Relaxed structures from a DFT study of the aqueous equilibrium [Cr(H2O)6]³⁺ + NO3⁻ ⇌ [Cr(NO3)(H2O)5]²⁺ + H2O; ligand, in any protonation state: nitrate

They can include metastable forms and fragments. Learned potentials proposed many of the starting structures.

A dissolved species (1 Cr, 10 H, 1 N and 8 O atoms, charge +2, quartet), relaxed in B3LYP-D4 in a continuum of water:
20
pbc="F F F"
Cr -0.049 -0.266 0.022
O -1.291 1.063 0.781
N -1.329 2.351 0.582
O -0.733 2.833 -0.385
O -1.979 3.014 1.373
O 1.516 0.8 0.66
O 0.01 0.641 -1.741
O 1.176 -1.719 -0.609
O -0.173 -1.209 1.785
O -1.628 -1.327 -0.61
H -0.161 1.604 -1.611
H -1.791 -2.189 -0.185
H 2.099 -1.476 -0.807
H 0.534 -1.839 2.013
H 2.087 0.4 1.341
H -0.353 -0.676 2.58
H 0.821 0.545 -2.272
H 0.867 -2.287 -1.338
H -1.726 -1.458 -1.57
H 2.102 1.197 -0.009

A dissolved species (1 Cr, 10 H, 1 N and 8 O atoms, charge +2, quartet), relaxed in B3LYP-D4 in a continuum of water:
20
pbc="F F F"
Cr 0.263 -0.018 -0.031
O -0.72 1.688 -0.181
N -1.998 1.905 -0.296
O -2.75 0.968 -0.584
O -2.384 3.048 -0.121
O -0.742 -0.485 1.63
O 1.407 -1.647 0.19
O -1.045 -1.009 -1.142
O 1.269 0.45 -1.702
O 1.622 1.004 1.028
H -1.348 -1.247 1.591
H -0.236 -0.563 2.459
H 1.056 -2.38 0.727
H 1.797 -2.04 -0.612
H -1.914 -0.538 -1.102
H -1.198 -1.947 -0.928
H 2.214 0.667 -1.611
H 1.189 -0.162 -2.457
H 1.328 1.804 1.501
H 2.188 0.501 1.641

A dissolved species (1 Cr, 10 H, 1 N and 8 O atoms, charge +2, quartet), relaxed in B3LYP-D4 in a continuum of water:
20
pbc="F F F"
Cr -0.051 -0.27 0.039
O -1.298 1.089 0.738
N -1.322 2.372 0.508
O -1.996 3.056 1.258
O -0.686 2.828 -0.448
O 1.51 0.796 0.686
O 0.037 0.589 -1.749
O 1.175 -1.744 -0.539
O -0.214 -1.168 1.824
O -1.625 -1.34 -0.589
H 0.852 0.466 -2.268
H -1.785 -2.201 -0.163
H 2.099 -1.509 -0.738
H -0.353 -0.602 2.604
H 2.205 0.329 1.184
H 0.468 -1.822 2.062
H -0.118 1.559 -1.649
H 0.869 -2.33 -1.255
H -1.723 -1.473 -1.549
H 1.958 1.377 0.045

A dissolved species with 12 outer waters (1 Cr, 34 H, 1 N and 20 O atoms, charge +2, quartet), relaxed in B3LYP-D4 in a continuum of water:
56
pbc="F F F"
Cr -0.719 0.54 -0.45
O -0.921 2.253 0.557
N -1.413 3.389 0.198
O -1.814 3.558 -0.956
O -1.453 4.273 1.053
O 1.264 0.742 -0.34
O -0.723 1.409 -2.256
O -0.476 -1.261 -1.314
O -0.779 -0.349 1.335
O -2.705 0.426 -0.672
H -1.137 2.294 -2.172
H -3.188 0.194 0.176
H -0.151 -1.95 -0.66
H -0.373 -1.261 1.322
H 1.806 0.011 0.088
H -0.419 0.143 2.141
H 0.184 1.528 -2.655
H -1.324 -1.586 -1.733
H -2.962 -0.239 -1.361
H 1.687 0.952 -1.209
O -3.621 -0.141 1.732
H -4.181 -0.925 1.84
H -2.717 -0.435 1.956
O 0.436 -2.616 0.733
H 0.37 -3.555 1.038
H 1.366 -2.311 0.838
O 0.138 0.851 3.465
H -0.346 0.625 4.274
H 0.146 1.851 3.41
O 1.816 1.251 -2.939
H 1.731 0.385 -3.409
H 2.398 1.82 -3.465
O 0.941 -1.171 -3.759
H 1.465 -1.959 -3.97
H 0.577 -1.323 -2.86
O 0.254 -5.199 1.57
H -0.095 -5.799 0.891
H -0.345 -5.313 2.326
O 0.4 3.498 3.209
H 1.28 3.442 2.764
H -0.22 3.805 2.521
O -1.612 -0.874 -4.871
H -1.754 -1.462 -5.628
H -0.673 -1.013 -4.606
O 2.802 0.403 3.107
H 3.295 0.17 3.908
H 1.852 0.479 3.377
O -2.795 -1.521 -2.54
H -2.477 -1.325 -3.464
H -3.37 -2.299 -2.594
O 2.694 -1.108 0.887
H 3.572 -1.275 0.51
H 2.844 -0.642 1.752
O 2.866 2.998 2.053
H 2.983 2.099 2.437
H 3.597 3.523 2.414
